Relaxed surfaces of CdZn3As2Cl2 (Pmc21)

Miller indices refer to the conventional cell with roughly a = 4.2 Å, b = 6.8 Å, c = 13.2 Å. A slab's termination, or an adsorbate's site, needn't be the most stable one. Unless it was free, the lattice is the bulk crystal's, which may come from another functional.

A (001) slab (4 As, 2 Cd, 4 Cl and 6 Zn atoms), relaxed in r2SCAN+rVV10 with the first 7 atoms held:
16
Lattice="4.2024 0 0 0 6.8493 0 0 0 25.7395" pbc="T T F"
Zn 0 2.899 10.172
As 0 0.801 11.254
Cl 2.101 4.149 11.391
Zn 2.101 0.064 12.026
Zn 2.101 3.552 13.714
Cl 2.101 6.1 14.244
As 0 2.882 14.583
Cl 2.101 0.59 7.577
Zn 2.101 2.887 7.796
As 0 3.942 8.025
Cd 0 6.311 9.045
Cd 0 0.539 15.586
Zn 0 3.948 16.723
As 0 6.077 17.847
Zn 2.101 0.334 17.937
Cl 2.101 2.683 17.897

A (010) slab (8 As, 4 Cd, 8 Cl and 12 Zn atoms), relaxed in r2SCAN+rVV10 with the first 14 atoms held:
32
Lattice="4.2024 0 0 0 13.0471 0 0 0 29.5279" pbc="T T F"
Cd 0 3.79 11.909
As 0 8.159 12.14
Cl 2.101 11.692 12.089
Cl 2.101 1.498 14.039
As 0 4.829 14.221
Zn 0 9.241 14.239
Zn 2.101 12.222 14.636
Zn 2.101 5.699 14.892
Zn 0 2.717 15.289
As 0 11.353 15.307
Cl 2.101 8.021 15.489
As 0 1.635 17.388
Cl 2.101 5.169 17.439
Cd 0 10.313 17.619
Cl 2.101 1.176 7.212
Zn 2.101 11.935 7.743
As 0 11.079 8.266
Zn 0 0.537 8.621
Cl 2.101 5.148 10.64
As 0 1.599 10.701
Cd 0 10.312 10.727
Zn 2.101 0.925 11.521
Zn 2.101 7.157 11.705
Zn 2.101 0.633 17.823
Zn 2.101 7.448 18.007
Cd 0 3.789 18.801
As 0 8.123 18.827
Cl 2.101 11.672 18.888
Zn 0 7.061 20.907
As 0 4.555 21.262
Zn 2.101 5.412 21.785
Cl 2.101 7.699 22.316

A (102) slab (12 As, 6 Cd, 12 Cl and 18 Zn atoms), relaxed in r2SCAN+rVV10 with the first 16 atoms held:
48
Lattice="6.8493 0 0 0 15.5199 0 0 0 23.1753" pbc="T T F"
As 2.882 6.909 10.723
As 3.967 14.669 10.723
Cl 4.149 3.087 10.761
Cl 2.7 10.847 10.761
Zn 0.064 3.621 11.104
Zn 6.786 11.381 11.104
Cd 6.28 0.023 11.286
Cd 0.569 7.783 11.286
Zn 2.899 0.924 11.867
Zn 3.95 8.684 11.867
Zn 3.552 5.04 12.018
Zn 3.297 12.8 12.018
Cl 6.1 5.485 12.305
Cl 0.749 13.245 12.305
As 0.801 1.834 12.453
As 6.048 9.594 12.453
As 3.807 1.368 6.719
As 3.042 9.128 6.719
Cl 4.045 5.342 7.383
Cl 2.804 13.102 7.383
Cd 5.904 2.204 7.818
Cd 0.945 9.964 7.818
Zn 2.844 3.128 7.955
Zn 4.005 10.887 7.955
Zn 6.162 5.561 8.217
Zn 0.687 13.321 8.217
Zn 3.323 7.633 8.509
Zn 3.527 15.393 8.509
As 0.73 3.851 8.83
Cl 6.143 7.743 8.758
As 6.12 11.611 8.83
Cl 0.706 15.503 8.758
Cl 4.15 0.833 14.172
Cl 2.699 8.593 14.172
As 2.868 4.803 14.296
As 3.981 12.563 14.296
Zn 0.404 1.128 14.675
Zn 6.445 8.888 14.675
Zn 4.162 2.972 14.856
Zn 2.687 10.732 14.856
Cd 0.577 5.607 15.142
Cd 6.273 13.367 15.142
Zn 4.343 6.385 15.24
Zn 2.506 14.145 15.24
Cl 6.206 3.145 15.841
Cl 0.644 10.905 15.841
As 6.087 7.353 16.418
As 0.763 15.113 16.418

A (100) slab (12 As, 6 Cd, 12 Cl and 18 Zn atoms), relaxed in r2SCAN+rVV10 with the first 24 atoms held:
48
Lattice="6.8493 0 0 0 13.0471 0 0 0 26.9871" pbc="T T F"
As 3.967 1.695 11.392
Cd 6.28 2.734 11.392
Zn 2.899 3.807 11.392
As 0.801 4.889 11.392
As 2.882 8.218 11.392
Cd 0.569 9.258 11.392
Zn 3.95 10.33 11.392
As 6.048 11.412 11.392
Zn 3.297 0.825 13.494
Cl 0.749 1.355 13.494
Cl 4.149 5.026 13.494
Zn 0.064 5.661 13.494
Zn 3.552 7.348 13.494
Cl 6.1 7.878 13.494
Cl 2.7 11.55 13.494
Zn 6.786 12.184 13.494
As 3.967 1.695 15.595
Cd 6.28 2.734 15.595
Zn 2.899 3.807 15.595
As 0.801 4.889 15.595
As 2.882 8.218 15.595
Cd 0.569 9.258 15.595
Zn 3.95 10.33 15.595
As 6.048 11.412 15.595
As 3.809 1.522 6.783
As 0.671 4.98 6.79
Cd 5.673 3.237 6.996
Zn 2.243 3.256 7.015
Zn 3.661 1.253 9.086
Zn 0.486 5.327 9.082
Cl 0.61 1.454 9.198
Cl 6.264 7.844 9.255
Cl 4.138 4.923 9.447
Cl 2.748 11.602 9.505
Zn 4.264 7.094 9.922
Zn 0.687 12.413 9.929
Zn 2.585 0.571 17.065
Zn 6.163 5.889 17.058
Cl 4.101 5.079 17.482
Cl 2.711 11.446 17.54
Cl 0.585 1.321 17.732
Cl 6.239 7.978 17.789
Zn 3.188 7.776 17.901
Zn 6.364 11.85 17.905
Cd 1.176 9.761 19.992
Zn 4.606 9.78 19.972
As 3.041 8.046 20.204
As 6.178 11.504 20.197
